Relaxed structures from a DFT study of SiO adsorbed on Mo/Si-terminated tetragonal MoSi2(110)

They can include metastable forms and reference structures, such as a clean host or a free molecule. Learned potentials proposed many of the starting structures, and made any amorphous part.

A slab (Mo28OSi57), relaxed in rev-vdW-DF2 with the first 42 atoms held:
86
Lattice="12.0174 0 0 -6.0044 10.4182 0 0 0 22.5" pbc="T T F"
Si 10.746 0.245 6
Mo 8.155 0.744 6
Si 5.564 1.243 6
Si 3.021 1.733 6
Mo 0.43 2.232 6
Si 9.857 2.732 6
Si 7.314 3.222 6
Mo 4.723 3.721 6
Si 2.132 4.22 6
Si -0.411 4.71 6
Mo -3.002 5.209 6
Si 6.424 5.708 6
Si 3.881 6.198 6
Mo 1.29 6.697 6
Si -1.301 7.197 6
Si -3.844 7.686 6
Mo 5.583 8.186 6
Si 2.992 8.685 6
Si 0.449 9.175 6
Mo -2.142 9.674 6
Si -4.733 10.173 6
Mo 0 0 8.274
Si 9.426 0.499 8.274
Si 6.884 0.989 8.274
Mo 4.293 1.488 8.274
Si 1.702 1.988 8.274
Si -0.841 2.477 8.274
Mo 8.585 2.977 8.274
Si 5.994 3.476 8.274
Si 3.451 3.966 8.274
Mo 0.86 4.465 8.274
Si -1.731 4.964 8.274
Si 7.744 5.454 8.274
Mo 5.153 5.953 8.274
Si 2.562 6.452 8.274
Si 0.019 6.942 8.274
Mo -2.572 7.441 8.274
Si 6.854 7.941 8.274
Si 4.312 8.431 8.274
Mo 1.721 8.93 8.274
Si -0.871 9.429 8.274
Si -3.413 9.919 8.274
Mo 8.159 0.747 10.524
Mo 0.443 2.222 10.492
Mo 4.716 3.721 10.515
Mo 1.281 6.698 10.515
Mo 5.576 8.188 10.508
Mo -2.138 9.68 10.5
Si 10.745 0.242 10.566
Si 5.567 1.246 10.559
Si 3.023 1.733 10.559
Si 9.866 2.723 10.558
Si 7.301 3.223 10.61
Si 2.133 4.22 10.561
Si -0.414 4.697 10.563
Mo 9.01 5.188 10.6
Si 6.414 5.701 10.574
Si 3.867 6.199 10.558
Si -1.3 7.191 10.575
Si -3.847 7.698 10.568
Si 2.986 8.682 10.567
Si 0.445 9.174 10.561
Si -4.726 10.169 10.556
Mo 0.01 0.001 12.707
Mo 4.298 1.492 12.706
Si -0.789 2.449 12.742
Mo 0.848 4.438 12.699
Mo 5.116 5.962 12.707
Mo -2.558 7.501 12.713
Mo 1.714 8.937 12.719
Si 9.418 0.488 12.834
Si 6.898 0.998 12.805
Si 1.699 1.979 12.795
Mo 8.595 2.92 12.786
Si 3.464 3.967 12.824
Si 2.52 6.441 12.814
Si 0.042 6.958 12.845
Si 6.802 7.983 12.819
Si 4.321 8.436 12.811
Si -0.891 9.457 12.798
Si -3.378 9.941 12.801
Si 5.959 3.483 12.901
Si 7.669 5.659 12.855
Si -1.639 5.06 12.981
O -2.316 4.139 14.328
Si 8.006 4.372 14.822

A slab (Mo28OSi57), relaxed in rev-vdW-DF2 with the first 42 atoms held:
86
Lattice="12.0174 0 0 -6.0044 10.4182 0 0 0 22.5" pbc="T T F"
Si 10.746 0.245 6
Mo 8.155 0.744 6
Si 5.564 1.243 6
Si 3.021 1.733 6
Mo 0.43 2.232 6
Si 9.857 2.732 6
Si 7.314 3.222 6
Mo 4.723 3.721 6
Si 2.132 4.22 6
Si -0.411 4.71 6
Mo -3.002 5.209 6
Si 6.424 5.708 6
Si 3.881 6.198 6
Mo 1.29 6.697 6
Si -1.301 7.197 6
Si -3.844 7.686 6
Mo 5.583 8.186 6
Si 2.992 8.685 6
Si 0.449 9.175 6
Mo -2.142 9.674 6
Si -4.733 10.173 6
Mo 0 0 8.274
Si 9.426 0.499 8.274
Si 6.884 0.989 8.274
Mo 4.293 1.488 8.274
Si 1.702 1.988 8.274
Si -0.841 2.477 8.274
Mo 8.585 2.977 8.274
Si 5.994 3.476 8.274
Si 3.451 3.966 8.274
Mo 0.86 4.465 8.274
Si -1.731 4.964 8.274
Si 7.744 5.454 8.274
Mo 5.153 5.953 8.274
Si 2.562 6.452 8.274
Si 0.019 6.942 8.274
Mo -2.572 7.441 8.274
Si 6.854 7.941 8.274
Si 4.312 8.431 8.274
Mo 1.721 8.93 8.274
Si -0.871 9.429 8.274
Si -3.413 9.919 8.274
Mo 8.154 0.743 10.512
Mo 0.43 2.229 10.515
Mo 4.726 3.734 10.54
Mo -2.996 5.206 10.514
Si 6.443 5.704 10.549
Si 3.861 6.201 10.549
Mo 1.283 6.698 10.514
Mo 5.579 8.17 10.541
Mo -2.143 9.674 10.516
Si 10.744 0.242 10.568
Si 5.564 1.244 10.569
Si 3.021 1.733 10.57
Si 9.857 2.728 10.568
Si 7.316 3.22 10.574
Si 2.128 4.218 10.573
Si -0.412 4.706 10.568
Si -1.301 7.197 10.568
Si -3.84 7.684 10.57
Si 2.987 8.684 10.572
Si 0.446 9.176 10.568
Si -4.733 10.171 10.57
Mo 4.294 1.492 12.723
Mo 8.588 2.972 12.723
Mo 0.86 4.461 12.722
Mo -2.575 7.439 12.721
Mo 1.716 8.928 12.722
Mo 6.01 10.411 12.723
Si 9.397 0.503 12.819
Si 6.909 0.983 12.819
Si 1.667 1.985 12.826
Si -0.815 2.474 12.822
Si 5.976 3.465 12.849
Si 3.466 3.948 12.843
Si -1.752 4.967 12.824
Si 7.779 5.444 12.831
Mo 5.152 5.953 12.754
Si 2.523 6.456 12.832
Si 0.038 6.935 12.826
Si 6.849 7.963 12.836
Si 4.321 8.448 12.841
Si -0.898 9.428 12.824
Si -3.379 9.92 12.827
Si 5.183 6.144 15.094
O 5.214 6.338 16.61

A slab (Mo28OSi57), relaxed in rev-vdW-DF2 with the first 42 atoms held:
86
Lattice="12.0174 0 0 -6.0044 10.4182 0 0 0 22.5" pbc="T T F"
Si 10.746 0.245 6
Mo 8.155 0.744 6
Si 5.564 1.243 6
Si 3.021 1.733 6
Mo 0.43 2.232 6
Si 9.857 2.732 6
Si 7.314 3.222 6
Mo 4.723 3.721 6
Si 2.132 4.22 6
Si -0.411 4.71 6
Mo -3.002 5.209 6
Si 6.424 5.708 6
Si 3.881 6.198 6
Mo 1.29 6.697 6
Si -1.301 7.197 6
Si -3.844 7.686 6
Mo 5.583 8.186 6
Si 2.992 8.685 6
Si 0.449 9.175 6
Mo -2.142 9.674 6
Si -4.733 10.173 6
Mo 0 0 8.274
Si 9.426 0.499 8.274
Si 6.884 0.989 8.274
Mo 4.293 1.488 8.274
Si 1.702 1.988 8.274
Si -0.841 2.477 8.274
Mo 8.585 2.977 8.274
Si 5.994 3.476 8.274
Si 3.451 3.966 8.274
Mo 0.86 4.465 8.274
Si -1.731 4.964 8.274
Si 7.744 5.454 8.274
Mo 5.153 5.953 8.274
Si 2.562 6.452 8.274
Si 0.019 6.942 8.274
Mo -2.572 7.441 8.274
Si 6.854 7.941 8.274
Si 4.312 8.431 8.274
Mo 1.721 8.93 8.274
Si -0.871 9.429 8.274
Si -3.413 9.919 8.274
Si 10.764 0.245 10.546
Si 5.55 1.24 10.543
Mo 0.437 2.239 10.518
Mo 4.716 3.725 10.515
Mo 9.013 5.209 10.511
Mo 1.289 6.705 10.51
Mo 5.583 8.183 10.513
Mo -2.145 9.668 10.496
Mo 8.155 0.747 10.589
Si 3.008 1.737 10.558
Si 9.864 2.735 10.582
Si 7.307 3.226 10.581
Si 2.132 4.23 10.568
Si -0.416 4.714 10.567
Si 6.424 5.705 10.575
Si 3.879 6.2 10.563
Si -1.3 7.194 10.557
Si -3.849 7.681 10.561
Si 2.988 8.682 10.601
Si 0.454 9.175 10.591
Si -4.713 10.168 10.55
Mo 4.268 1.478 12.689
Mo 0.868 4.504 12.716
Mo 5.141 5.959 12.72
Mo -2.583 7.418 12.701
Mo -5.955 10.413 12.69
Si 9.597 0.441 12.804
Si 1.675 2.008 12.849
Si -0.777 2.483 12.848
Mo 8.57 2.975 12.774
Si 5.938 3.506 12.845
Si 3.459 3.956 12.822
Si -1.756 4.979 12.816
Si 7.768 5.432 12.83
Si 2.535 6.51 12.8
Si 0.025 6.951 12.803
Si 6.845 7.95 12.819
Si 4.376 8.423 12.847
Mo 1.689 8.942 12.799
Si -0.953 9.414 12.777
Si -3.384 9.896 12.824
Si 6.76 1.107 12.884
O 7.172 0.218 14.331
Si 8.541 1.322 14.723

A slab (Mo28OSi57), relaxed in rev-vdW-DF2 with the first 42 atoms held:
86
Lattice="12.0174 0 0 -6.0044 10.4182 0 0 0 22.5" pbc="T T F"
Si 10.746 0.245 6
Mo 8.155 0.744 6
Si 5.564 1.243 6
Si 3.021 1.733 6
Mo 0.43 2.232 6
Si 9.857 2.732 6
Si 7.314 3.222 6
Mo 4.723 3.721 6
Si 2.132 4.22 6
Si -0.411 4.71 6
Mo -3.002 5.209 6
Si 6.424 5.708 6
Si 3.881 6.198 6
Mo 1.29 6.697 6
Si -1.301 7.197 6
Si -3.844 7.686 6
Mo 5.583 8.186 6
Si 2.992 8.685 6
Si 0.449 9.175 6
Mo -2.142 9.674 6
Si -4.733 10.173 6
Mo 0 0 8.274
Si 9.426 0.499 8.274
Si 6.884 0.989 8.274
Mo 4.293 1.488 8.274
Si 1.702 1.988 8.274
Si -0.841 2.477 8.274
Mo 8.585 2.977 8.274
Si 5.994 3.476 8.274
Si 3.451 3.966 8.274
Mo 0.86 4.465 8.274
Si -1.731 4.964 8.274
Si 7.744 5.454 8.274
Mo 5.153 5.953 8.274
Si 2.562 6.452 8.274
Si 0.019 6.942 8.274
Mo -2.572 7.441 8.274
Si 6.854 7.941 8.274
Si 4.312 8.431 8.274
Mo 1.721 8.93 8.274
Si -0.871 9.429 8.274
Si -3.413 9.919 8.274
Mo 8.155 0.744 10.512
Mo 0.43 2.23 10.515
Mo 4.726 3.735 10.54
Mo -2.995 5.207 10.514
Si 6.444 5.705 10.548
Si 3.862 6.202 10.549
Mo 1.283 6.699 10.514
Mo 5.58 8.172 10.541
Mo -2.142 9.675 10.516
Si 10.745 0.243 10.568
Si 5.564 1.245 10.569
Si 3.021 1.734 10.57
Si 9.858 2.729 10.568
Si 7.316 3.221 10.574
Si 2.129 4.219 10.573
Si -0.411 4.708 10.568
Si -1.3 7.198 10.568
Si -3.84 7.686 10.571
Si 2.988 8.685 10.571
Si 0.447 9.177 10.568
Si -4.732 10.172 10.57
Mo 4.295 1.494 12.723
Mo 8.589 2.973 12.723
Mo 0.861 4.462 12.722
Mo -2.574 7.441 12.721
Mo 1.717 8.93 12.722
Mo 6.011 10.412 12.723
Si 9.398 0.505 12.819
Si 6.91 0.985 12.819
Si 1.669 1.987 12.826
Si -0.814 2.475 12.822
Si 5.976 3.468 12.85
Si 3.467 3.95 12.844
Si -1.751 4.969 12.824
Si 7.779 5.445 12.831
Mo 5.153 5.955 12.753
Si 2.525 6.457 12.831
Si 0.04 6.936 12.826
Si 6.85 7.964 12.835
Si 4.321 8.45 12.841
Si -0.897 9.429 12.824
Si -3.379 9.921 12.827
Si 5.189 6.187 15.089
O 5.225 6.421 16.599
